Relaxed structures from a DFT study of the aqueous cleavage of the Si-O bond of Si(OSiH3)(OH)2-OSiH3 (a cluster model of SiO2) by HF; 1 further explicit water

They can include metastable forms and fragments. Learned potentials proposed many of the starting structures.

The reactants' complex (1 F, 11 H, 5 O and 3 Si atoms, singlet), relaxed in B3LYP-D4 in a continuum of water:
20
pbc="F F F"
O -1.454 -0.377 0.696
Si 0.108 -0.18 0.3
O 0.629 1.197 1.037
O 0.351 -0.033 -1.295
Si 0.027 -0.449 -2.856
O 0.906 -1.471 0.855
Si 1.91 -2.753 0.596
F -3.045 1.856 0.718
O -1.214 3.144 1.631
H -2.083 0.373 0.632
H 1.512 1.539 0.83
H -1.417 -0.262 -3.131
H 0.829 0.431 -3.735
H 0.399 -1.865 -3.084
H 1.187 -4 0.934
H 3.097 -2.607 1.471
H 2.33 -2.781 -0.825
H -2.313 2.44 1.126
H -1.3 3.279 2.589
H -0.458 2.518 1.512

The products' complex (1 F, 11 H, 5 O and 3 Si atoms, singlet), relaxed in B3LYP-D4 in a continuum of water:
20
pbc="F F F"
O -1.529 1.623 1.657
Si -1.385 0.018 1.845
O -2.06 -0.863 0.659
O 0.15 -0.411 2.108
Si 1.56 -1.033 1.515
O -0.404 -0.243 -1.375
Si 0.533 -1.077 -2.46
F -2.22 -0.323 3.169
O -0.185 2.345 -0.621
H -1.07 2.016 0.875
H -1.577 -0.787 -0.203
H 2.376 -1.469 2.671
H 2.277 0.015 0.754
H 1.272 -2.187 0.633
H 0.303 -0.587 -3.842
H 0.119 -2.493 -2.349
H 1.974 -0.937 -2.134
H 0.723 2.658 -0.472
H -0.592 3.008 -1.203
H -0.265 0.727 -1.226

An intermediate (1 F, 11 H, 5 O and 3 Si atoms, singlet), relaxed in B3LYP-D4 in a continuum of water:
20
pbc="F F F"
O 0.659 -1.386 -1.352
Si -0.013 0.387 -0.982
O 0.095 0.587 -2.623
O 1.299 0.528 0.005
Si 1.839 1.62 1.115
O -1.361 -0.309 -0.333
Si -2.71 0.229 0.448
F -0.549 1.981 -0.707
O 0.979 -2.84 0.797
H 0.788 -1.957 -0.527
H -0.209 1.452 -2.934
H 2.213 2.899 0.464
H 0.804 1.877 2.146
H 3.035 1.029 1.758
H -3.495 -0.968 0.83
H -3.53 1.089 -0.439
H -2.345 0.986 1.67
H 0.124 -1.906 -1.974
H 0.475 -2.462 1.536
H 1.901 -2.838 1.102

An intermediate (1 F, 11 H, 5 O and 3 Si atoms, singlet), relaxed in B3LYP-D4 in a continuum of water:
20
pbc="F F F"
O -0.389 1.407 -1.739
Si -0.877 0.807 -0.276
O -2.096 -0.314 -0.197
O 0.088 1.047 1.044
Si 0.222 2.097 2.307
O 0.295 -0.741 -0.566
Si 1.603 -1.156 0.422
F -1.871 2.132 0.019
O -0.458 -2.334 -2.436
H 0.277 0.887 -2.21
H -2.976 0.072 -0.073
H 1.383 1.654 3.112
H -1.002 2.068 3.143
H 0.454 3.478 1.82
H 2.159 -2.374 -0.211
H 1.152 -1.47 1.792
H 2.611 -0.079 0.409
H 0.012 -1.394 -1.298
H 0.282 -2.649 -2.98
H -0.871 -3.139 -2.083

An intermediate (1 F, 11 H, 5 O and 3 Si atoms, singlet), relaxed in B3LYP-D4 in a continuum of water:
20
pbc="F F F"
O 1.028 -2.009 -0.086
Si 0.455 -0.757 0.83
O 1.503 0.36 1.465
O 0.476 0.374 -0.771
Si -0.889 1.115 -1.44
O -1.164 -0.424 0.809
Si -2.502 -0.801 1.696
F 0.389 -1.707 2.218
O 2.814 0.898 -1.701
H 1.154 -1.827 -1.028
H 1.81 0.145 2.358
H -0.359 1.85 -2.612
H -1.856 0.094 -1.885
H -1.493 2.068 -0.488
H -3.65 -0.125 1.05
H -2.729 -2.266 1.705
H -2.359 -0.314 3.09
H 1.393 0.608 -1.155
H 2.83 0.964 -2.67
H 3.148 1.754 -1.386
